CdSc4Sb4Se (R3m)

This crystal was derived from CdAl4Sb4S (R3m; itself a constructed crystal) by replacing S by Se, then replacing Al by Sc.

Method
The geometry is from r2SCAN (VASP, 450 eV cutoff) under symmetry constraints. Single-point runs followed with the hybrid HSE06 (VASP). Values from PBEsol (VASP) follow a separate relaxation.

Computing times, on virtual CPUs of a shared Intel Xeon server
Method | k-points | One run
r2SCAN (VASP) | 6×6×6 | 5 min on 4 CPUs
PBEsol (VASP) | 6×6×6 | 3 min on 2 CPUs
mBEEF (VASP) | 6×6×6 | 8.1 min on 2 CPUs
HSE06 (VASP) | 4×4×4 | 32 min on 16 CPUs
One run is the wall time to compute the 10-atom cell from scratch, at fixed geometry with those k-points, plus any analysis of its bands, orbitals and charges, which differs between methods.

Spin-orbit coupling is left out of the properties listed below, though the crystal holds Sb.

Structure
The crystal is trigonal (R3m). Its primitive cell in extended XYZ format, in Å:
10
Lattice="2.2961 3.9769 0 4.5921 0 0 -2.2961 1.3256 -18.8946" pbc="T T T"
Sc 2.296 3.977 -11.143
Sc 4.592 2.651 -3.381
Sc 0 2.651 -15.031
Sc 2.296 1.326 -7.257
Se 4.592 2.651 -0.805
Cd 2.296 1.326 -18.796
Sb 2.296 3.977 -8.28
Sb 0 2.651 -12.164
Sb 2.296 1.326 -4.396
Sb 2.296 1.326 -16.028

Cd has 1 Sb at 2.77 and 3 Se at 2.80 Å.

Properties
Method | Band gap (eV) | Formation energy (eV/atom) | Volume per atom (Å³) | Harmonic-mean electron mass (m_e)
r2SCAN | 1.45 | −0.679 | 34.51 | n/a
HSE06 | 1.89 | n/a | n/a | n/a
PBEsol | 0.98 | −0.433 | 33.39 | 0.356

In r2SCAN the gap is nearly direct; the valence edge is mainly Sb p and Sc d. mBJ in the program VASP has no result, as it failed a test of convergence.

Stability
At 0 K, the machine-learned potential PET-MAD-S 1.6 finds no imaginary vibration in a supercell of 40 atoms.